Relaxed structures: P21/m MoTe2(001) on Pmn21 Cu3AsS4(010)

2 cells of MoTe2(001) on 1 of Cu3AsS4(010), with [100] along [001]; the film is strained by +4.9% and −3.5% in the plane and −1.0% along its normal. The learned potential PET-MAD placed the film on the substrate, for up to three pairs of terminations. DFT then relaxed up to 6 Å on each side of the interface, with the rest of the substrate held and the rest of the film rigid, and the same atoms of each slab alone.

The interface (8 As, 24 Cu, 8 Mo, 32 S and 16 Te atoms), relaxed in r2SCAN+rVV10:
88
Lattice="6.1074 0 0 0 7.3351 0 0 0 50.4" pbc="T T F"
S 0.669 1.859 6.802
S 0.67 5.47 6.804
Cu 2.725 1.772 7.519
Cu 2.726 5.554 7.52
S 3.825 3.664 7.779
As 6.079 3.664 7.885
Cu 0.078 7.332 8.012
S 3.882 7.331 8.118
S 0.753 3.672 10.005
Cu 3.032 3.666 9.953
S 0.798 7.334 10.183
As 3.042 7.333 10.198
Cu 6.064 1.872 11.123
Cu 6.062 5.469 11.128
S 3.807 1.86 11.19
S 3.804 5.471 11.19
S 0.753 1.839 13.255
Cu 3.01 1.821 13.314
S 0.753 5.497 13.255
Cu 3.01 5.515 13.314
As 0.002 3.668 14.325
S 3.871 3.668 14.298
S 3.833 0 14.406
Cu 6.101 0 14.399
S 0.779 3.668 16.415
Cu 3.048 3.668 16.421
S 0.817 0 16.523
As 3.055 0 16.496
Cu 6.064 1.847 17.506
Cu 6.064 5.488 17.506
S 3.807 1.829 17.566
S 3.807 5.506 17.566
S 0.753 1.839 19.637
S 0.753 5.497 19.637
Cu 3.01 1.821 19.697
Cu 3.01 5.515 19.697
As 0.002 3.668 20.707
S 3.871 3.668 20.68
S 3.833 0 20.789
Cu 6.101 0 20.782
S 0.779 3.668 22.797
Cu 3.048 3.668 22.804
S 0.817 0 22.906
As 3.055 0 22.879
S 3.807 1.829 23.948
Cu 6.064 1.847 23.889
S 3.807 5.506 23.948
Cu 6.064 5.488 23.889
S 0.75 1.836 26.021
S 0.751 5.497 26.021
Cu 3.005 1.817 26.079
Cu 3.005 5.517 26.08
S 3.858 3.667 27.039
As 6.098 3.667 27.091
Cu 6.1 7.334 27.147
S 3.835 7.334 27.15
S 0.793 3.666 29.197
Cu 3.07 3.665 29.168
S 0.832 7.329 29.262
As 3.088 7.332 29.265
Cu 5.967 1.822 30.115
Cu 5.97 5.504 30.131
S 3.756 1.835 30.338
S 3.756 5.495 30.337
Te 0.752 1.838 32.662
Te 0.751 5.482 32.677
Te 3.805 3.66 33.304
Te 3.812 7.328 33.366
Mo 1.319 0.006 34.591
Mo 1.333 3.646 34.607
Mo 5.269 1.847 34.838
Mo 5.272 5.469 34.847
Te 2.792 1.822 36.126
Te 2.787 5.493 36.114
Te 5.831 3.655 36.782
Te 5.834 7.327 36.76
Te 2.685 3.657 39.581
Te 2.685 7.325 39.581
Te 5.769 1.817 40.184
Te 5.769 5.485 40.184
Mo 2.11 1.819 41.515
Mo 2.11 5.487 41.515
Mo 4.288 3.652 41.738
Mo 4.288 7.319 41.738
Te 0.63 3.653 43.099
Te 0.63 7.321 43.099
Te 3.71 1.82 43.679
Te 3.71 5.488 43.679

The strained slab of P21/m MoTe2(001) alone (8 Mo and 16 Te atoms), relaxed in r2SCAN+rVV10:
24
Lattice="6.1074 0 0 0 7.3351 0 0 0 25.6" pbc="T T F"
Te 0.72 1.821 7.303
Te 0.724 5.486 7.306
Te 3.735 3.653 7.888
Te 3.735 7.32 7.891
Mo 1.273 3.652 9.231
Mo 1.271 7.324 9.229
Mo 5.212 1.827 9.468
Mo 5.212 5.481 9.466
Te 2.746 1.821 10.767
Te 2.747 5.489 10.767
Te 5.76 3.654 11.394
Te 5.758 7.321 11.387
Te 2.578 3.658 14.215
Te 2.578 7.325 14.215
Te 5.662 1.818 14.818
Te 5.662 5.486 14.818
Mo 2.003 1.82 16.149
Mo 2.003 5.487 16.149
Mo 4.181 3.652 16.372
Mo 4.181 7.32 16.372
Te 0.523 3.654 17.733
Te 0.523 7.321 17.733
Te 3.603 1.821 18.313
Te 3.603 5.489 18.313

The interface (8 As, 24 Cu, 8 Mo, 32 S and 16 Te atoms), relaxed in r2SCAN+rVV10:
88
Lattice="6.1074 0 0 0 7.3351 0 0 0 50.4" pbc="T T F"
S 0.669 1.859 6.801
S 0.67 5.47 6.803
Cu 2.725 1.772 7.519
Cu 2.726 5.554 7.519
S 3.825 3.664 7.778
As 6.079 3.664 7.884
Cu 0.078 7.332 8.011
S 3.882 7.331 8.118
S 0.753 3.672 10.005
Cu 3.032 3.666 9.953
S 0.798 7.334 10.182
As 3.042 7.333 10.197
Cu 6.064 1.872 11.122
Cu 6.062 5.469 11.127
S 3.807 1.86 11.189
S 3.804 5.471 11.189
S 0.753 1.839 13.254
Cu 3.01 1.821 13.313
S 0.753 5.497 13.254
Cu 3.01 5.515 13.313
As 0.002 3.668 14.324
S 3.871 3.668 14.297
S 3.833 0 14.405
Cu 6.101 0 14.399
S 0.779 3.668 16.414
Cu 3.048 3.668 16.42
S 0.817 0 16.522
As 3.055 0 16.495
Cu 6.064 1.847 17.506
Cu 6.064 5.488 17.506
S 3.807 1.829 17.565
S 3.807 5.506 17.565
S 0.753 1.839 19.637
S 0.753 5.497 19.637
Cu 3.01 1.821 19.696
Cu 3.01 5.515 19.696
As 0.002 3.668 20.707
S 3.871 3.668 20.68
S 3.833 0 20.788
Cu 6.101 0 20.782
S 0.779 3.668 22.797
Cu 3.048 3.668 22.803
S 0.817 0 22.905
As 3.055 0 22.878
S 3.807 1.829 23.948
Cu 6.064 1.847 23.889
S 3.807 5.506 23.948
Cu 6.064 5.488 23.889
S 0.757 1.837 26.019
S 0.757 5.496 26.019
Cu 3.012 1.817 26.081
Cu 3.012 5.518 26.081
S 3.866 3.667 27.04
As 6.106 3.667 27.091
Cu 0.003 7.334 27.147
S 3.845 -0.001 27.15
S 0.807 3.666 29.196
Cu 3.085 3.665 29.171
S 0.847 7.33 29.261
As 3.104 7.332 29.266
Cu 5.985 1.823 30.117
Cu 5.987 5.505 30.129
S 3.773 1.835 30.339
S 3.774 5.495 30.338
Te 0.795 1.839 32.657
Te 0.794 5.482 32.672
Te 3.852 3.661 33.3
Te 3.859 7.329 33.365
Mo 1.365 0.006 34.584
Mo 1.381 3.646 34.602
Mo 5.317 1.85 34.838
Mo 5.32 5.467 34.846
Te 2.839 1.823 36.12
Te 2.834 5.494 36.107
Te 5.886 3.656 36.781
Te 5.888 7.328 36.757
Te 2.897 3.658 39.568
Te 2.897 7.326 39.568
Te 5.99 1.822 40.169
Te 5.99 5.49 40.169
Mo 2.325 1.821 41.505
Mo 2.325 5.489 41.505
Mo 4.504 3.648 41.721
Mo 4.504 7.315 41.721
Te 0.846 3.649 43.091
Te 0.846 7.316 43.091
Te 3.929 1.817 43.664
Te 3.929 5.484 43.664

The strained slab of P21/m MoTe2(001) alone (8 Mo and 16 Te atoms), relaxed in r2SCAN+rVV10:
24
Lattice="6.1074 0 0 0 7.3351 0 0 0 25.6" pbc="T T F"
Te 1.065 1.823 7.297
Te 1.065 5.492 7.3
Te 4.08 3.657 7.885
Te 4.078 7.325 7.88
Mo 1.617 3.656 9.221
Mo 1.618 7.327 9.224
Mo 5.557 1.817 9.461
Mo 5.558 5.494 9.461
Te 3.093 1.823 10.762
Te 3.092 5.491 10.761
Te 0.001 3.657 11.381
Te 6.106 7.324 11.387
Te 2.976 3.661 14.216
Te 2.976 7.329 14.216
Te 6.07 1.825 14.818
Te 6.07 5.493 14.818
Mo 2.404 1.824 16.154
Mo 2.404 5.492 16.154
Mo 4.583 3.65 16.369
Mo 4.583 7.318 16.369
Te 0.925 3.652 17.739
Te 0.925 7.319 17.739
Te 4.008 1.819 18.312
Te 4.008 5.487 18.312
